Relaxed structures from a DFT study of an uncharged 180° domain wall in an SnS-type monolayer of SnS; at +4% strain along the armchair axis with the other axis held

They can include metastable forms, forms that only their symmetry keeps from distorting, and reference structures, such as a clean host or a free molecule. Many lattices were held, and may come from another functional.

A free-standing sheet (12 S and 12 Sn atoms), relaxed in r2SCAN+rVV10:
24
Lattice="4.5093 0 0 0 23.7884 0 0 0 17" pbc="T T F"
Sn 2.891 2.011 7.068
Sn 3.072 5.947 7.056
Sn 2.891 9.883 7.068
Sn 2.028 13.905 7.068
Sn 1.848 17.841 7.056
Sn 2.028 21.778 7.068
S 0.205 0 7.368
S 0.265 3.948 7.448
S 0.265 7.946 7.448
S 0.205 11.894 7.368
S 0.145 15.842 7.448
S 0.145 19.841 7.448
S 2.48 1.929 9.581
S 2.54 5.947 9.572
S 2.48 9.965 9.581
S 2.439 13.823 9.581
S 2.379 17.841 9.572
S 2.439 21.859 9.581
Sn 0.205 0 9.889
Sn 0.205 11.894 9.889
Sn 0.796 3.963 9.961
Sn 0.796 7.931 9.961
Sn 4.123 15.858 9.961
Sn 4.123 19.825 9.961

A free-standing sheet (12 S and 12 Sn atoms), relaxed in r2SCAN+rVV10:
24
Lattice="4.5093 0 0 0 23.7884 0 0 0 17" pbc="T T F"
Sn 2.721 1.982 7.039
Sn 2.721 5.947 7.039
Sn 2.721 9.912 7.039
Sn 2.721 13.877 7.039
Sn 2.721 17.841 7.039
Sn 2.721 21.806 7.039
S 4.453 0 7.443
S 4.453 3.965 7.443
S 4.453 7.929 7.443
S 4.453 11.894 7.443
S 4.453 15.859 7.443
S 4.453 19.824 7.443
S 2.198 1.982 9.557
S 2.198 5.947 9.557
S 2.198 9.912 9.557
S 2.198 13.877 9.557
S 2.198 17.841 9.557
S 2.198 21.806 9.557
Sn 0.467 0 9.961
Sn 0.467 3.965 9.961
Sn 0.467 7.929 9.961
Sn 0.467 11.894 9.961
Sn 0.467 15.859 9.961
Sn 0.467 19.824 9.961

A free-standing sheet (12 S and 12 Sn atoms), relaxed in r2SCAN+rVV10:
24
Lattice="4.5093 0 0 0 23.7884 0 0 0 17" pbc="T T F"
Sn 2.917 2.043 7.03
Sn 3.07 5.981 7.035
Sn 2.002 13.937 7.03
Sn 1.849 17.875 7.035
Sn 2.974 9.935 7.083
Sn 1.945 21.829 7.083
S 0.284 3.966 7.388
S 0.126 15.86 7.388
S 0.282 7.954 7.453
S 0.283 11.879 7.463
S 0.128 19.848 7.453
S 0.127 23.773 7.463
S 2.538 1.997 9.537
S 2.537 5.923 9.547
S 2.381 13.892 9.537
S 2.383 17.817 9.547
S 2.539 9.91 9.612
S 2.38 21.805 9.612
Sn 0.719 3.941 9.917
Sn 4.2 15.836 9.917
Sn 0.815 7.896 9.965
Sn 0.663 11.834 9.97
Sn 4.104 19.79 9.965
Sn 4.257 23.728 9.97

A free-standing sheet (20 S and 20 Sn atoms), relaxed in r2SCAN+rVV10:
40
Lattice="4.5093 0 0 0 39.6473 0 0 0 17" pbc="T T F"
Sn 3.075 5.96 7.049
Sn 3.076 9.912 7.047
Sn 3.075 13.864 7.049
Sn 1.844 25.784 7.049
Sn 1.843 29.735 7.047
Sn 1.844 33.687 7.049
Sn 2.892 2.015 7.063
Sn 2.892 17.809 7.063
Sn 2.027 21.839 7.063
Sn 2.027 37.632 7.063
S 0.205 0 7.361
S 0.266 3.955 7.442
S 0.266 15.868 7.442
S 0.205 19.824 7.361
S 0.144 23.779 7.442
S 0.144 35.692 7.442
S 0.301 7.935 7.452
S 0.301 11.889 7.452
S 0.109 27.759 7.452
S 0.109 31.712 7.452
S 2.481 1.932 9.576
S 2.548 5.949 9.566
S 2.555 9.912 9.567
S 2.548 13.874 9.566
S 2.481 17.891 9.576
S 2.439 21.756 9.576
S 2.371 25.773 9.566
S 2.364 29.735 9.567
S 2.371 33.698 9.566
S 2.439 37.715 9.576
Sn 0.205 0 9.881
Sn 0.205 19.824 9.881
Sn 0.797 3.969 9.954
Sn 0.822 7.933 9.971
Sn 0.822 11.891 9.971
Sn 0.797 15.855 9.954
Sn 4.123 23.793 9.954
Sn 4.097 27.757 9.971
Sn 4.097 31.714 9.971
Sn 4.123 35.678 9.954

A free-standing sheet (20 S and 20 Sn atoms), relaxed in r2SCAN+rVV10:
40
Lattice="4.5093 0 0 0 39.6473 0 0 0 17" pbc="T T F"
Sn 2.721 1.982 7.039
Sn 2.721 5.947 7.039
Sn 2.721 9.912 7.039
Sn 2.721 13.877 7.039
Sn 2.721 17.841 7.039
Sn 2.721 21.806 7.039
Sn 2.721 25.771 7.039
Sn 2.721 29.735 7.039
Sn 2.721 33.7 7.039
Sn 2.721 37.665 7.039
S 4.453 0 7.443
S 4.453 3.965 7.443
S 4.453 7.929 7.443
S 4.453 11.894 7.443
S 4.453 15.859 7.443
S 4.453 19.824 7.443
S 4.453 23.788 7.443
S 4.453 27.753 7.443
S 4.453 31.718 7.443
S 4.453 35.683 7.443
S 2.198 1.982 9.557
S 2.198 5.947 9.557
S 2.198 9.912 9.557
S 2.198 13.877 9.557
S 2.198 17.841 9.557
S 2.198 21.806 9.557
S 2.198 25.771 9.557
S 2.198 29.735 9.557
S 2.198 33.7 9.557
S 2.198 37.665 9.557
Sn 0.467 0 9.961
Sn 0.467 3.965 9.961
Sn 0.467 7.929 9.961
Sn 0.467 11.894 9.961
Sn 0.467 15.859 9.961
Sn 0.467 19.824 9.961
Sn 0.467 23.788 9.961
Sn 0.467 27.753 9.961
Sn 0.467 31.718 9.961
Sn 0.467 35.683 9.961

A free-standing sheet (20 S and 20 Sn atoms), relaxed in r2SCAN+rVV10:
40
Lattice="4.5093 0 0 0 39.6473 0 0 0 17" pbc="T T F"
Sn 2.919 2.038 7.028
Sn 3.072 5.982 7.015
Sn 3.082 9.927 7.032
Sn 2.001 21.862 7.028
Sn 1.848 25.805 7.015
Sn 1.837 29.751 7.032
Sn 3.084 13.881 7.056
Sn 2.978 17.849 7.096
Sn 1.835 33.704 7.056
Sn 1.941 37.672 7.096
S 0.286 3.968 7.375
S 0.307 7.947 7.424
S 0.307 11.899 7.449
S 0.124 23.791 7.375
S 0.103 27.77 7.424
S 0.103 31.723 7.449
S 0.283 15.867 7.474
S 0.284 19.801 7.465
S 0.127 35.691 7.474
S 0.126 39.624 7.465
S 2.539 2.005 9.535
S 2.537 5.939 9.526
S 2.38 21.829 9.535
S 2.382 25.762 9.526
S 2.562 9.907 9.551
S 2.562 13.859 9.576
S 2.54 17.838 9.625
S 2.358 29.731 9.551
S 2.357 33.683 9.576
S 2.379 37.662 9.625
Sn 0.723 3.957 9.904
Sn 0.829 7.925 9.944
Sn 4.196 23.781 9.904
Sn 4.09 27.749 9.944
Sn 0.828 11.879 9.968
Sn 0.817 15.824 9.985
Sn 0.664 19.768 9.972
Sn 4.092 31.702 9.968
Sn 4.102 35.648 9.985
Sn 4.255 39.592 9.972

A free-standing sheet (12 S and 12 Sn atoms), relaxed in PBEsol:
24
Lattice="4.2515 0 0 0 24.2683 0 0 0 17" pbc="T T F"
Sn 2.424 2.022 7.135
Sn 2.523 6.067 7.131
Sn 2.424 10.112 7.135
Sn 2.213 14.156 7.135
Sn 2.115 18.201 7.131
Sn 2.213 22.246 7.135
S 0.193 0 7.318
S 0.203 4.038 7.326
S 0.203 8.096 7.326
S 0.193 12.134 7.318
S 0.184 16.173 7.326
S 0.184 20.23 7.326
S 2.324 2.015 9.678
S 2.331 6.067 9.673
S 2.324 10.119 9.678
S 2.314 14.149 9.678
S 2.307 18.201 9.673
S 2.314 22.253 9.678
Sn 0.193 0 9.862
Sn 0.372 4.044 9.868
Sn 0.372 8.09 9.868
Sn 0.193 12.134 9.862
Sn 0.014 16.178 9.868
Sn 0.014 20.224 9.868

A free-standing sheet (12 S and 12 Sn atoms), relaxed in PBEsol:
24
Lattice="4.2515 0 0 0 24.2683 0 0 0 17" pbc="T T F"
Sn 2.468 2.022 7.105
Sn 2.468 6.067 7.105
Sn 2.468 10.112 7.105
Sn 2.468 14.157 7.105
Sn 2.468 18.201 7.105
Sn 2.468 22.246 7.105
S 0.044 0 7.352
S 0.044 4.045 7.352
S 0.044 8.089 7.352
S 0.044 12.134 7.352
S 0.044 16.179 7.352
S 0.044 20.224 7.352
S 2.17 2.022 9.648
S 2.17 6.067 9.648
S 2.17 10.112 9.648
S 2.17 14.157 9.648
S 2.17 18.201 9.648
S 2.17 22.246 9.648
Sn 0.342 0 9.895
Sn 0.342 4.045 9.895
Sn 0.342 8.089 9.895
Sn 0.342 12.134 9.895
Sn 0.342 16.179 9.895
Sn 0.342 20.224 9.895

A free-standing sheet (12 S and 12 Sn atoms), relaxed in PBEsol:
24
Lattice="4.2515 0 0 0 24.2683 0 0 0 17" pbc="T T F"
Sn 2.378 2.023 7.137
Sn 2.518 6.068 7.131
Sn 2.464 10.114 7.134
Sn 2.26 14.157 7.137
Sn 2.12 18.202 7.131
Sn 2.174 22.248 7.134
S 0.19 0.004 7.32
S 0.2 4.037 7.323
S 0.205 8.093 7.327
S 0.197 12.138 7.32
S 0.187 16.171 7.323
S 0.181 20.227 7.327
S 2.323 2.018 9.68
S 2.331 6.064 9.673
S 2.325 10.12 9.677
S 2.315 14.152 9.68
S 2.307 18.198 9.673
S 2.313 22.254 9.677
Sn 0.134 -0.001 9.863
Sn 0.338 4.043 9.866
Sn 0.392 8.088 9.869
Sn 0.253 12.134 9.863
Sn 0.049 16.177 9.866
Sn 4.246 20.222 9.869

A free-standing sheet (20 S and 20 Sn atoms), relaxed in PBEsol:
40
Lattice="4.2515 0 0 0 40.4472 0 0 0 17" pbc="T T F"
Sn 2.457 2.022 7.132
Sn 2.613 6.065 7.116
Sn 2.641 10.112 7.111
Sn 2.613 14.158 7.116
Sn 2.457 18.201 7.132
Sn 2.181 22.246 7.132
Sn 2.025 26.289 7.116
Sn 1.997 30.335 7.111
Sn 2.025 34.382 7.116
Sn 2.181 38.425 7.132
S 0.193 0 7.32
S 0.21 4.031 7.334
S 0.226 8.085 7.346
S 0.226 12.138 7.346
S 0.21 16.192 7.334
S 0.193 20.224 7.32
S 0.177 24.255 7.334
S 0.161 28.309 7.346
S 0.161 32.362 7.346
S 0.177 36.416 7.334
S 2.326 2.011 9.675
S 2.346 6.057 9.658
S 2.353 10.112 9.654
S 2.346 14.166 9.658
S 2.326 18.213 9.675
S 2.312 22.235 9.675
S 2.292 26.281 9.658
S 2.285 30.335 9.654
S 2.292 34.39 9.658
S 2.312 38.436 9.675
Sn 0.193 0 9.864
Sn 0.43 4.044 9.877
Sn 0.51 8.088 9.889
Sn 0.51 12.135 9.889
Sn 0.43 16.18 9.877
Sn 0.193 20.224 9.864
Sn 4.208 24.267 9.877
Sn 4.128 28.312 9.889
Sn 4.128 32.359 9.889
Sn 4.208 36.403 9.877

A free-standing sheet (20 S and 20 Sn atoms), relaxed in PBEsol:
40
Lattice="4.2515 0 0 0 40.4472 0 0 0 17" pbc="T T F"
Sn 2.468 2.022 7.105
Sn 2.468 6.067 7.105
Sn 2.468 10.112 7.105
Sn 2.468 14.157 7.105
Sn 2.468 18.201 7.105
Sn 2.468 22.246 7.105
Sn 2.468 26.291 7.105
Sn 2.468 30.335 7.105
Sn 2.468 34.38 7.105
Sn 2.468 38.425 7.105
S 0.044 0 7.352
S 0.044 4.045 7.352
S 0.044 8.089 7.352
S 0.044 12.134 7.352
S 0.044 16.179 7.352
S 0.044 20.224 7.352
S 0.044 24.268 7.352
S 0.044 28.313 7.352
S 0.044 32.358 7.352
S 0.044 36.402 7.352
S 2.17 2.022 9.648
S 2.17 6.067 9.648
S 2.17 10.112 9.648
S 2.17 14.157 9.648
S 2.17 18.201 9.648
S 2.17 22.246 9.648
S 2.17 26.291 9.648
S 2.17 30.335 9.648
S 2.17 34.38 9.648
S 2.17 38.425 9.648
Sn 0.342 0 9.895
Sn 0.342 4.045 9.895
Sn 0.342 8.089 9.895
Sn 0.342 12.134 9.895
Sn 0.342 16.179 9.895
Sn 0.342 20.224 9.895
Sn 0.342 24.268 9.895
Sn 0.342 28.313 9.895
Sn 0.342 32.358 9.895
Sn 0.342 36.402 9.895

A free-standing sheet (20 S and 20 Sn atoms), relaxed in PBEsol:
40
Lattice="4.2515 0 0 0 40.4472 0 0 0 17" pbc="T T F"
Sn 2.397 2.024 7.135
Sn 2.59 6.066 7.118
Sn 2.64 10.112 7.11
Sn 2.627 14.159 7.114
Sn 2.507 18.202 7.129
Sn 2.241 22.247 7.135
Sn 2.048 26.29 7.118
Sn 1.998 30.335 7.11
Sn 2.011 34.383 7.114
Sn 2.131 38.426 7.129
S 0.188 0.005 7.323
S 0.204 4.031 7.328
S 0.223 8.083 7.343
S 0.227 12.137 7.347
S 0.215 16.192 7.34
S 0.198 20.229 7.323
S 0.183 24.254 7.328
S 0.163 28.307 7.343
S 0.16 32.36 7.347
S 0.171 36.415 7.34
S 2.324 2.017 9.677
S 2.341 6.054 9.66
S 2.352 10.109 9.653
S 2.349 14.163 9.657
S 2.33 18.215 9.672
S 2.314 22.241 9.677
S 2.297 26.278 9.66
S 2.285 30.333 9.653
S 2.289 34.386 9.657
S 2.308 38.439 9.672
Sn 0.115 -0.001 9.865
Sn 0.382 4.043 9.871
Sn 0.501 8.087 9.886
Sn 0.514 12.134 9.89
Sn 0.465 16.18 9.882
Sn 0.271 20.222 9.865
Sn 0.005 24.267 9.871
Sn 4.137 28.311 9.886
Sn 4.124 32.358 9.89
Sn 4.173 36.403 9.882

A free-standing sheet (12 S and 12 Sn atoms), relaxed in LDA:
24
Lattice="4.189 0 0 0 24.0074 0 0 0 17" pbc="T T F"
Sn 2.419 2.001 7.097
Sn 2.419 6.002 7.097
Sn 2.419 10.003 7.097
Sn 2.419 14.004 7.097
Sn 2.419 18.006 7.097
Sn 2.419 22.007 7.097
S 0.057 0 7.371
S 0.057 4.001 7.371
S 0.057 8.002 7.371
S 0.057 12.004 7.371
S 0.057 16.005 7.371
S 0.057 20.006 7.371
S 2.151 2.001 9.629
S 2.151 6.002 9.629
S 2.151 10.003 9.629
S 2.151 14.004 9.629
S 2.151 18.006 9.629
S 2.151 22.007 9.629
Sn 0.324 0 9.903
Sn 0.324 4.001 9.903
Sn 0.324 8.002 9.903
Sn 0.324 12.004 9.903
Sn 0.324 16.005 9.903
Sn 0.324 20.006 9.903

A free-standing sheet (12 S and 12 Sn atoms), relaxed in LDA:
24
Lattice="4.189 0 0 0 24.0074 0 0 0 17" pbc="T T F"
Sn 2.302 2 7.129
Sn 2.35 6.002 7.129
Sn 2.333 10.004 7.129
Sn 2.267 14.004 7.129
Sn 2.219 18.006 7.129
Sn 2.237 22.007 7.129
S 0.19 0.001 7.338
S 0.193 4 7.339
S 0.194 8.002 7.339
S 0.191 12.005 7.338
S 0.188 16.004 7.339
S 0.187 20.006 7.339
S 2.286 2 9.662
S 2.288 6.002 9.661
S 2.287 10.004 9.661
S 2.284 14.003 9.662
S 2.281 18.006 9.661
S 2.283 22.008 9.661
Sn 0.173 0 9.871
Sn 0.239 4.001 9.871
Sn 0.256 8.002 9.871
Sn 0.208 12.004 9.871
Sn 0.142 16.004 9.871
Sn 0.125 20.006 9.871

A free-standing sheet (20 S and 20 Sn atoms), relaxed in LDA:
40
Lattice="4.189 0 0 0 40.0123 0 0 0 17" pbc="T T F"
Sn 2.391 1.999 7.122
Sn 2.529 5.999 7.111
Sn 2.56 10.003 7.105
Sn 2.529 14.007 7.111
Sn 2.391 18.007 7.122
Sn 2.179 22.005 7.122
Sn 2.041 26.006 7.111
Sn 2.009 30.009 7.105
Sn 2.041 34.013 7.111
Sn 2.179 38.013 7.122
S 0.19 0 7.343
S 0.19 20.006 7.343
S 0.202 3.989 7.352
S 0.214 7.998 7.361
S 0.214 12.008 7.361
S 0.202 16.017 7.352
S 0.179 23.996 7.352
S 0.167 28.004 7.361
S 0.167 32.014 7.361
S 0.179 36.023 7.352
S 2.304 5.993 9.642
S 2.309 10.003 9.637
S 2.304 14.013 9.642
S 2.266 25.999 9.642
S 2.26 30.009 9.637
S 2.266 34.019 9.642
S 2.29 1.991 9.654
S 2.29 18.015 9.654
S 2.28 21.997 9.654
S 2.28 38.021 9.654
Sn 0.19 0 9.876
Sn 0.381 3.999 9.884
Sn 0.459 8.001 9.893
Sn 0.459 12.005 9.893
Sn 0.381 16.007 9.884
Sn 0.19 20.006 9.876
Sn 0 24.005 9.884
Sn 4.111 28.007 9.893
Sn 4.111 32.011 9.893
Sn 0 36.014 9.884

A free-standing sheet (20 S and 20 Sn atoms), relaxed in LDA:
40
Lattice="4.189 0 0 0 40.0123 0 0 0 17" pbc="T T F"
Sn 2.419 2.001 7.097
Sn 2.419 6.002 7.097
Sn 2.419 10.003 7.097
Sn 2.419 14.004 7.097
Sn 2.419 18.006 7.097
Sn 2.419 22.007 7.097
Sn 2.419 26.008 7.097
Sn 2.419 30.009 7.097
Sn 2.419 34.01 7.097
Sn 2.419 38.012 7.097
S 0.057 0 7.371
S 0.057 4.001 7.371
S 0.057 8.002 7.371
S 0.057 12.004 7.371
S 0.057 16.005 7.371
S 0.057 20.006 7.371
S 0.057 24.007 7.371
S 0.057 28.009 7.371
S 0.057 32.01 7.371
S 0.057 36.011 7.371
S 2.151 2.001 9.629
S 2.151 6.002 9.629
S 2.151 10.003 9.629
S 2.151 14.004 9.629
S 2.151 18.006 9.629
S 2.151 22.007 9.629
S 2.151 26.008 9.629
S 2.151 30.009 9.629
S 2.151 34.01 9.629
S 2.151 38.012 9.629
Sn 0.324 0 9.903
Sn 0.324 4.001 9.903
Sn 0.324 8.002 9.903
Sn 0.324 12.004 9.903
Sn 0.324 16.005 9.903
Sn 0.324 20.006 9.903
Sn 0.324 24.007 9.903
Sn 0.324 28.009 9.903
Sn 0.324 32.01 9.903
Sn 0.324 36.011 9.903

A free-standing sheet (20 S and 20 Sn atoms), relaxed in LDA:
40
Lattice="4.189 0 0 0 40.0123 0 0 0 17" pbc="T T F"
Sn 2.343 2 7.123
Sn 2.506 6 7.113
Sn 2.557 10.003 7.106
Sn 2.542 14.007 7.109
Sn 2.436 18.008 7.12
Sn 2.227 22.006 7.123
Sn 2.064 26.006 7.113
Sn 2.013 30.009 7.106
Sn 2.028 34.013 7.109
Sn 2.133 38.015 7.12
S 0.187 0.005 7.344
S 0.199 3.99 7.348
S 0.194 20.011 7.344
S 0.182 23.996 7.348
S 0.212 7.996 7.359
S 0.214 12.006 7.362
S 0.206 16.016 7.355
S 0.169 28.002 7.359
S 0.166 32.012 7.362
S 0.175 36.022 7.355
S 2.3 5.991 9.645
S 2.309 10.001 9.638
S 2.306 14.011 9.641
S 2.269 25.997 9.645
S 2.261 30.007 9.638
S 2.264 34.017 9.641
S 2.288 1.996 9.656
S 2.293 18.017 9.652
S 2.282 22.002 9.656
S 2.277 38.023 9.652
Sn 0.133 0.001 9.877
Sn 0.342 3.998 9.88
Sn 0.447 8 9.891
Sn 0.463 12.004 9.894
Sn 0.412 16.007 9.887
Sn 0.248 20.007 9.877
Sn 0.039 24.005 9.88
Sn 4.123 28.006 9.891
Sn 4.107 32.01 9.894
Sn 4.158 36.013 9.887
